Relaxed structures: Ba2Ti5O9

One point defect at a time was put into Ba2Ti5O9: O vacancy (site 1 of 4); O vacancy (site 3 of 4); Ti vacancy (6-fold site). The perfect cell has 32 atoms. Its lattice was held, and the atoms relaxed.

Ba2Ti5O9 (P4/mmm), relaxed in r2SCAN:
{"group": "P4/mmm", "cell": {"a": 4.003, "c": 12.259}, "sites": [["Ba", "2g", 0, 0, 0.1641], ["O", "1b", 0, 0, 0.5], ["O", "2f", 0, 0.5, 0], ["O", "2h", 0.5, 0.5, 0.1631], ["O", "4i", 0, 0.5, 0.3325], ["Ti", "1c", 0.5, 0.5, 0], ["Ti", "2e", 0, 0.5, 0.5], ["Ti", "2h", 0.5, 0.5, 0.322]]}

Ba2Ti5O9 (P4/mmm), relaxed in PBEsol:
{"group": "P4/mmm", "cell": {"a": 3.981, "c": 12.16}, "sites": [["Ba", "2h", 0.5, 0.5, 0.164], ["O", "1d", 0.5, 0.5, 0.5], ["O", "2f", 0, 0.5, 0], ["O", "2g", 0, 0, 0.1634], ["O", "4i", 0, 0.5, 0.3319], ["Ti", "1a", 0, 0, 0], ["Ti", "2e", 0, 0.5, 0.5], ["Ti", "2g", 0, 0, 0.3224]]}

Ba2Ti5O9 (P4/mmm), relaxed in r2SCAN+D3(BJ)-ATM:
{"group": "P4/mmm", "cell": {"a": 3.993, "c": 12.227}, "sites": [["Ba", "2h", 0.5, 0.5, 0.1642], ["O", "1d", 0.5, 0.5, 0.5], ["O", "2f", 0, 0.5, 0], ["O", "2g", 0, 0, 0.1631], ["O", "4i", 0, 0.5, 0.3324], ["Ti", "1a", 0, 0, 0], ["Ti", "2e", 0, 0.5, 0.5], ["Ti", "2g", 0, 0, 0.3221]]}

A neutral O vacancy (site 1 of 4) in Ba2Ti5O9 (P4/mmm), 32-atom cell, relaxed in r2SCAN:
{"group": "I4/mmm", "cell": {"a": 5.66, "c": 24.517}, "sites": [["Ba", "4e", 0, 0, 0.1678], ["Ba", "4e", 0, 0, 0.332], ["O", "2b", 0, 0, 0.5], ["O", "8f", 0.25, 0.25, 0.25], ["O", "8g", 0, 0.5, 0.168], ["O", "16m", 0.2491, 0.2491, 0.0826], ["Ti", "4d", 0, 0.5, 0.25], ["Ti", "8g", 0, 0.5, 0.0886], ["Ti", "8h", 0.2495, 0.2495, 0.5]]}

A neutral O vacancy (site 1 of 4) in Ba2Ti5O9 (P4/mmm), 32-atom cell, relaxed in PBEsol:
{"group": "I4/mmm", "cell": {"a": 5.63, "c": 24.32}, "sites": [["Ba", "4e", 0, 0, 0.1678], ["Ba", "4e", 0, 0, 0.3319], ["O", "2b", 0, 0, 0.5], ["O", "8f", 0.25, 0.25, 0.25], ["O", "8g", 0, 0.5, 0.1679], ["O", "16m", 0.2487, 0.2487, 0.0829], ["Ti", "4d", 0, 0.5, 0.25], ["Ti", "8g", 0, 0.5, 0.0883], ["Ti", "8h", 0.2489, 0.2489, 0.5]]}

A neutral O vacancy (site 1 of 4) in Ba2Ti5O9 (P4/mmm), 32-atom cell, relaxed in r2SCAN+D3(BJ)-ATM:
{"group": "I4/mmm", "cell": {"a": 5.648, "c": 24.454}, "sites": [["Ba", "4e", 0, 0, 0.1677], ["Ba", "4e", 0, 0, 0.3321], ["O", "2b", 0, 0, 0.5], ["O", "8f", 0.25, 0.25, 0.25], ["O", "8g", 0, 0.5, 0.168], ["O", "16m", 0.2491, 0.2491, 0.0827], ["Ti", "4d", 0, 0.5, 0.25], ["Ti", "8g", 0, 0.5, 0.0885], ["Ti", "8h", 0.2498, 0.2498, 0.5]]}

A neutral O vacancy (site 3 of 4) in Ba2Ti5O9 (P4/mmm), 32-atom cell, relaxed in r2SCAN:
{"group": "I4mm", "cell": {"a": 5.66, "c": 24.517}, "sites": [["Ba", "4b", 0, 0.5, 0.0834], ["Ba", "4b", 0, 0.5, 0.4154], ["O", "2a", 0, 0, 0.421], ["O", "2a", 0, 0, 0.5813], ["O", "2a", 0, 0, 0.9181], ["O", "4b", 0, 0.5, 0.2497], ["O", "8c", 0.2459, 0.2459, 0.0021], ["O", "8c", 0.2489, 0.2489, 0.3344], ["O", "8c", 0.2499, 0.2499, 0.6651], ["Ti", "2a", 0, 0, 0.1677], ["Ti", "2a", 0, 0, 0.3385], ["Ti", "2a", 0, 0, 0.5004], ["Ti", "2a", 0, 0, 0.6604], ["Ti", "2a", 0, 0, 0.8335], ["Ti", "2a", 0, 0, 0.9923], ["Ti", "8c", 0.2492, 0.2492, 0.2503]]}

A neutral O vacancy (site 3 of 4) in Ba2Ti5O9 (P4/mmm), 32-atom cell, relaxed in PBEsol:
{"group": "I4mm", "cell": {"a": 5.63, "c": 24.32}, "sites": [["Ba", "4b", 0, 0.5, 0.0834], ["Ba", "4b", 0, 0.5, 0.4155], ["O", "2a", 0, 0, 0.4206], ["O", "2a", 0, 0, 0.5814], ["O", "2a", 0, 0, 0.9177], ["O", "4b", 0, 0.5, 0.2497], ["O", "8c", 0.2459, 0.2459, 0.0023], ["O", "8c", 0.2492, 0.2492, 0.3346], ["O", "8c", 0.2496, 0.2496, 0.1648], ["Ti", "2a", 0, 0, 0.168], ["Ti", "2a", 0, 0, 0.3382], ["Ti", "2a", 0, 0, 0.5007], ["Ti", "2a", 0, 0, 0.661], ["Ti", "2a", 0, 0, 0.8337], ["Ti", "2a", 0, 0, 0.9925], ["Ti", "8c", 0.2494, 0.2494, 0.2501]]}

A neutral O vacancy (site 3 of 4) in Ba2Ti5O9 (P4/mmm), 32-atom cell, relaxed in r2SCAN+D3(BJ)-ATM:
{"group": "I4mm", "cell": {"a": 5.648, "c": 24.454}, "sites": [["Ba", "4b", 0, 0.5, 0.0835], ["Ba", "4b", 0, 0.5, 0.4155], ["O", "2a", 0, 0, 0.421], ["O", "2a", 0, 0, 0.5813], ["O", "2a", 0, 0, 0.918], ["O", "4b", 0, 0.5, 0.2497], ["O", "8c", 0.2459, 0.2459, 0.0022], ["O", "8c", 0.2489, 0.2489, 0.3345], ["O", "8c", 0.2499, 0.2499, 0.665], ["Ti", "2a", 0, 0, 0.1675], ["Ti", "2a", 0, 0, 0.3384], ["Ti", "2a", 0, 0, 0.5005], ["Ti", "2a", 0, 0, 0.6605], ["Ti", "2a", 0, 0, 0.8335], ["Ti", "2a", 0, 0, 0.9925], ["Ti", "8c", 0.2491, 0.2491, 0.2503]]}

A neutral Ti vacancy (6-fold site) in Ba2Ti5O9 (P4/mmm), 32-atom cell, relaxed in r2SCAN:
{"group": "I4/mmm", "cell": {"a": 5.66, "c": 24.517}, "sites": [["Ba", "8g", 0, 0.5, 0.0693], ["O", "4d", 0, 0.5, 0.25], ["O", "4e", 0, 0, 0.0888], ["O", "4e", 0, 0, 0.4137], ["O", "8h", 0.2335, 0.2335, 0.5], ["O", "16m", 0.2484, 0.2484, 0.3294], ["Ti", "2b", 0, 0, 0.5], ["Ti", "4e", 0, 0, 0.1568], ["Ti", "4e", 0, 0, 0.343], ["Ti", "8f", 0.25, 0.25, 0.25]]}

A neutral Ti vacancy (6-fold site) in Ba2Ti5O9 (P4/mmm), 32-atom cell, relaxed in PBEsol:
{"group": "I4/mmm", "cell": {"a": 5.63, "c": 24.32}, "sites": [["Ba", "8g", 0, 0.5, 0.0693], ["O", "4d", 0, 0.5, 0.25], ["O", "4e", 0, 0, 0.0879], ["O", "4e", 0, 0, 0.4143], ["O", "8h", 0.2347, 0.2347, 0.5], ["O", "16m", 0.2486, 0.2486, 0.3298], ["Ti", "2b", 0, 0, 0.5], ["Ti", "4e", 0, 0, 0.1567], ["Ti", "4e", 0, 0, 0.3429], ["Ti", "8f", 0.25, 0.25, 0.25]]}

A neutral Ti vacancy (6-fold site) in Ba2Ti5O9 (P4/mmm), 32-atom cell, relaxed in r2SCAN+D3(BJ)-ATM:
{"group": "I4/mmm", "cell": {"a": 5.648, "c": 24.454}, "sites": [["Ba", "8g", 0, 0.5, 0.0694], ["O", "4d", 0, 0.5, 0.25], ["O", "4e", 0, 0, 0.0885], ["O", "4e", 0, 0, 0.4138], ["O", "8h", 0.234, 0.234, 0.5], ["O", "16m", 0.2485, 0.2485, 0.3295], ["Ti", "2b", 0, 0, 0.5], ["Ti", "4e", 0, 0, 0.1566], ["Ti", "4e", 0, 0, 0.343], ["Ti", "8f", 0.25, 0.25, 0.25]]}
